Relaxed structures: Fd-3m YPt2(110) on F-43m SiGe(110)

1 cell of YPt2(110) on 2 of SiGe(110), with [1-10] along [001]; the film is strained by +2.5% and +2.5% in the plane and −1.4% along its normal. The learned potential PET-MAD placed the film on the substrate, for up to three pairs of terminations. DFT then relaxed up to 6 Å on each side of the interface, with the rest of the substrate held and the rest of the film rigid, and the same atoms of each slab alone.

The interface (24 Ge, 4 H, 20 Pt, 24 Si and 10 Y atoms), relaxed in r2SCAN+rVV10:
82
Lattice="0 5.5305 0 -7.8213 0 0 0 0 50.4" pbc="T T F"
H -7.807 0.519 7.314
H -3.897 0.519 7.314
H -5.859 3.64 7.285
H -1.949 3.64 7.285
Si -7.814 1.399 8.522
Si -3.903 1.399 8.522
Ge -5.858 2.748 8.537
Ge -1.948 2.748 8.537
Ge -7.814 0.002 10.457
Ge -3.903 0.002 10.457
Si -5.86 4.153 10.456
Si -1.95 4.153 10.456
Si -7.819 1.384 12.409
Si -3.908 1.384 12.409
Ge -5.862 2.767 12.411
Ge -1.952 2.767 12.411
Ge -3.911 0 14.365
Ge 0 0 14.365
Si -5.866 4.148 14.365
Si -1.955 4.148 14.365
Si -3.911 1.383 16.32
Si 0 1.383 16.32
Ge -5.866 2.765 16.32
Ge -1.955 2.765 16.32
Ge -3.911 0 18.276
Ge 0 0 18.276
Si -5.866 4.148 18.276
Si -1.955 4.148 18.276
Si -3.911 1.383 20.231
Si 0 1.383 20.231
Ge -5.866 2.765 20.231
Ge -1.955 2.765 20.231
Ge -3.911 0 22.186
Ge 0 0 22.186
Si -5.866 4.148 22.186
Si -1.955 4.148 22.186
Si -3.911 1.383 24.142
Si 0 1.383 24.142
Ge -5.866 2.765 24.142
Ge -1.955 2.765 24.142
Ge -7.812 5.461 26.017
Ge -3.905 0.035 26.142
Si -5.832 4.123 26.133
Si -1.972 4.16 26.089
Si -0.004 1.343 27.887
Si -3.835 1.432 28.121
Ge -5.897 2.725 28.103
Ge -1.888 2.828 28.068
Ge -0.067 0.189 29.942
Ge -3.26 0.257 30.18
Si -6.58 3.621 30.234
Si -1.755 3.854 30.288
Pt -0.391 2.149 31.4
Pt -4.896 4.598 31.499
Pt -2.716 0.798 32.584
Y -5.452 1.918 32.556
Pt -2.53 3.539 32.626
Y -7.616 4.81 32.795
Pt -0.765 1.931 34.089
Pt -4.498 4.719 34.108
Pt -6.494 0.692 35.339
Y -3.626 2.014 35.326
Pt -6.598 3.444 35.342
Y -1.736 4.79 35.386
Pt -0.686 2.028 36.704
Pt -4.598 4.798 36.704
Pt -2.642 0.647 38.034
Y -5.602 2.027 38.035
Pt -2.644 3.411 38.032
Y -7.508 4.796 38.033
Pt -0.699 2.033 39.388
Pt -4.587 4.795 39.392
Y -3.56 2.029 40.502
Y -1.722 4.794 40.504
Pt -6.563 0.641 40.619
Pt -6.549 3.408 40.62
Pt -0.429 2.031 42.276
Pt -4.871 4.799 42.282
Pt -2.646 0.647 42.832
Pt -2.646 3.411 42.832
Y -5.462 2.033 43.125
Y -7.652 4.795 43.128

The strained slab of Fd-3m YPt2(110) alone (20 Pt and 10 Y atoms), relaxed in r2SCAN+rVV10:
30
Lattice="0 5.5305 0 -7.8213 0 0 0 0 25.6" pbc="T T F"
Pt -0.201 2.32 7.015
Pt -5.001 5.089 7.018
Y -5.441 2.215 8.044
Y -7.583 4.981 8.035
Pt -2.751 0.741 8.378
Pt -2.443 3.505 8.378
Pt -0.626 1.901 9.527
Pt -4.566 4.665 9.528
Pt -6.405 0.688 10.846
Y -3.574 2.026 10.845
Pt -6.607 3.453 10.849
Y -1.619 4.791 10.844
Pt -0.639 1.95 12.147
Pt -4.551 4.72 12.147
Pt -2.595 0.569 13.477
Y -5.555 1.95 13.478
Pt -2.597 3.333 13.475
Y -7.461 4.718 13.476
Pt -0.652 1.955 14.832
Pt -4.539 4.718 14.835
Y -3.513 1.952 15.945
Y -1.675 4.716 15.947
Pt -6.516 0.563 16.062
Pt -6.501 3.33 16.063
Pt -0.381 1.953 17.719
Pt -4.823 4.721 17.725
Pt -2.599 0.569 18.275
Pt -2.598 3.334 18.275
Y -5.414 1.956 18.569
Y -7.605 4.718 18.571

The interface (24 Ge, 4 H, 20 Pt, 24 Si and 10 Y atoms), relaxed in r2SCAN+rVV10:
82
Lattice="0 5.5305 0 -7.8213 0 0 0 0 50.4" pbc="T T F"
H -7.807 0.519 6.782
H -3.897 0.519 6.782
H -5.859 3.64 6.752
H -1.949 3.64 6.752
Si -7.814 1.399 7.989
Si -3.903 1.399 7.989
Ge -5.858 2.748 8.004
Ge -1.948 2.748 8.004
Ge -7.814 0.002 9.924
Ge -3.903 0.002 9.924
Si -5.86 4.153 9.923
Si -1.95 4.153 9.923
Si -7.819 1.384 11.877
Si -3.908 1.384 11.877
Ge -5.862 2.767 11.879
Ge -1.952 2.767 11.879
Ge -3.911 0 13.833
Ge 0 0 13.833
Si -5.866 4.148 13.833
Si -1.955 4.148 13.833
Si -3.911 1.383 15.788
Si 0 1.383 15.788
Ge -5.866 2.765 15.788
Ge -1.955 2.765 15.788
Ge -3.911 0 17.743
Ge 0 0 17.743
Si -5.866 4.148 17.743
Si -1.955 4.148 17.743
Si -3.911 1.383 19.699
Si 0 1.383 19.699
Ge -5.866 2.765 19.699
Ge -1.955 2.765 19.699
Ge -3.911 0 21.654
Ge 0 0 21.654
Si -5.866 4.148 21.654
Si -1.955 4.148 21.654
Si -3.911 1.383 23.609
Si 0 1.383 23.609
Ge -5.866 2.765 23.609
Ge -1.955 2.765 23.609
Si -1.954 4.218 25.506
Ge -3.96 0.003 25.579
Si -5.85 4.067 25.65
Ge -7.753 5.516 25.559
Ge -1.926 2.688 27.317
Si -7.718 1.426 27.477
Si -3.961 1.417 27.541
Ge -5.838 2.946 27.833
Si -1.868 3.908 29.322
Ge -0.303 0.254 29.528
Ge -3.574 0.139 29.577
Pt -2.115 1.995 30.668
Si -6.051 4.792 30.742
Y -7.252 2.028 31.831
Pt -4.404 0.625 31.893
Pt -4.516 3.311 32.011
Y -1.666 4.759 32.045
Pt -6.562 4.829 33.095
Pt -2.545 2.027 33.306
Pt -0.516 3.371 34.542
Pt -0.573 0.619 34.575
Y -5.419 2.014 34.57
Y -3.569 4.803 34.611
Pt -2.446 2.044 35.904
Pt -6.383 4.778 35.854
Pt -4.45 0.647 37.188
Y -7.41 2.027 37.188
Pt -4.452 3.411 37.185
Y -1.494 4.796 37.187
Pt -2.488 2.033 38.473
Pt -6.348 4.795 38.587
Y -5.388 2.029 39.723
Y -3.486 4.793 39.73
Pt -0.538 0.639 39.758
Pt -0.528 3.412 39.76
Pt -2.446 2.031 41.096
Pt -6.716 4.798 41.451
Pt -4.501 0.633 42.083
Pt -4.502 3.43 42.084
Y -7.279 2.028 42.444
Y -1.673 4.794 42.547
Pt -1.902 2.029 43.613

The strained slab of Fd-3m YPt2(110) alone (20 Pt and 10 Y atoms), relaxed in r2SCAN+rVV10:
30
Lattice="0 5.5305 0 -7.8213 0 0 0 0 25.92" pbc="T T F"
Pt -1.824 2.026 6.515
Y -1.608 4.797 7.685
Y -7.259 2.03 7.766
Pt -4.479 0.632 8.097
Pt -4.495 3.434 8.094
Pt -6.685 4.804 8.752
Pt -2.409 2.05 9.034
Pt -0.54 0.619 10.409
Pt -0.488 3.396 10.418
Y -3.454 4.796 10.43
Y -5.359 2.031 10.454
Pt -6.336 4.811 11.625
Pt -2.489 2.039 11.65
Pt -4.418 0.654 12.991
Y -7.378 2.034 12.991
Pt -4.42 3.418 12.988
Y -1.463 4.803 12.989
Pt -2.456 2.04 14.276
Pt -6.316 4.802 14.39
Y -5.357 2.036 15.526
Y -3.454 4.8 15.533
Pt -0.506 0.646 15.561
Pt -0.496 3.419 15.563
Pt -2.414 2.038 16.899
Pt -6.684 4.805 17.254
Pt -4.47 0.64 17.886
Pt -4.47 3.437 17.887
Y -7.247 2.035 18.247
Y -1.641 4.801 18.349
Pt -1.871 2.036 19.416

The interface (24 Ge, 4 H, 20 Pt, 24 Si and 10 Y atoms), relaxed in r2SCAN+rVV10:
82
Lattice="0 5.5305 0 -7.8213 0 0 0 0 50.4" pbc="T T F"
H -5.859 3.64 7.125
H -1.949 3.64 7.125
H -7.807 0.519 7.155
H -3.897 0.519 7.155
Si -7.814 1.399 8.362
Si -3.903 1.399 8.362
Ge -5.858 2.748 8.377
Ge -1.948 2.748 8.377
Ge -7.814 0.002 10.297
Ge -3.903 0.002 10.297
Si -5.86 4.153 10.296
Si -1.95 4.153 10.296
Si -7.819 1.384 12.25
Si -3.908 1.384 12.25
Ge -5.862 2.767 12.252
Ge -1.952 2.767 12.252
Ge -3.911 0 14.206
Ge 0 0 14.206
Si -5.866 4.148 14.206
Si -1.955 4.148 14.206
Si -3.911 1.383 16.161
Si 0 1.383 16.161
Ge -5.866 2.765 16.161
Ge -1.955 2.765 16.161
Ge -3.911 0 18.116
Ge 0 0 18.116
Si -5.866 4.148 18.116
Si -1.955 4.148 18.116
Si -3.911 1.383 20.072
Si 0 1.383 20.072
Ge -5.866 2.765 20.072
Ge -1.955 2.765 20.072
Ge -3.911 0 22.027
Ge 0 0 22.027
Si -5.866 4.148 22.027
Si -1.955 4.148 22.027
Si -3.911 1.383 23.982
Si 0 1.383 23.982
Ge -5.866 2.765 23.982
Ge -1.955 2.765 23.982
Si -1.954 4.153 25.939
Ge -7.8 5.51 25.894
Ge -3.905 0.005 25.957
Si -5.839 4.133 25.972
Si -7.8 1.432 27.766
Ge -1.96 2.75 27.879
Si -3.889 1.353 27.951
Ge -5.832 2.775 27.978
Ge -0.041 0.006 29.604
Si -1.832 4.029 29.902
Ge -3.752 0.134 30.033
Si -6.106 3.99 30.095
Y -6.127 1.021 31.695
Pt -1.334 2.516 31.683
Y -3.974 3.672 31.974
Pt -1.051 5.423 31.956
Pt -6.815 3.684 32.565
Pt -3.378 0.952 32.657
Pt -5.066 2.377 34.311
Y -1.936 3.79 34.317
Pt -5.12 5.156 34.294
Y -0.162 0.996 34.368
Pt -3.046 0.984 35.408
Pt -7.083 3.746 35.414
Y -6.01 0.99 36.814
Pt -1.144 2.371 36.816
Y -4.104 3.752 36.816
Pt -1.147 5.135 36.813
Pt -3.099 0.987 38.145
Pt -7.011 3.757 38.145
Pt -5.053 2.375 39.434
Pt -5.057 5.142 39.433
Y -0.174 0.988 39.454
Y -2.119 3.754 39.452
Pt -6.988 3.755 40.747
Pt -3.123 0.986 40.75
Pt -1.146 2.374 41.924
Pt -1.144 5.138 41.926
Y -6.165 0.989 42.363
Y -3.961 3.754 42.358
Pt -3.547 0.996 43.28
Pt -6.587 3.755 43.278

The strained slab of Fd-3m YPt2(110) alone (20 Pt and 10 Y atoms), relaxed in r2SCAN+rVV10:
30
Lattice="0 5.5305 0 -7.8213 0 0 0 0 25.6" pbc="T T F"
Y -6.096 0.985 7.065
Y -3.887 3.751 7.064
Pt -1.094 2.399 7.276
Pt -1.068 5.164 7.277
Pt -3.278 0.997 7.931
Pt -6.705 3.762 7.931
Pt -5.051 2.308 9.547
Pt -4.932 5.073 9.548
Y -0.176 1.008 9.634
Y -1.989 3.773 9.635
Pt -6.971 3.775 10.75
Pt -3.013 1.011 10.75
Y -5.946 1 12.119
Pt -1.08 2.382 12.12
Y -4.04 3.762 12.12
Pt -1.082 5.146 12.117
Pt -3.035 0.998 13.45
Pt -6.947 3.767 13.449
Pt -4.989 2.386 14.739
Pt -4.993 5.152 14.738
Y -0.11 0.999 14.759
Y -2.055 3.765 14.756
Pt -3.058 0.997 16.055
Pt -6.923 3.765 16.051
Pt -1.082 2.385 17.228
Pt -1.08 5.149 17.231
Y -6.101 0.999 17.668
Y -3.897 3.765 17.662
Pt -3.483 1.006 18.584
Pt -6.523 3.765 18.582
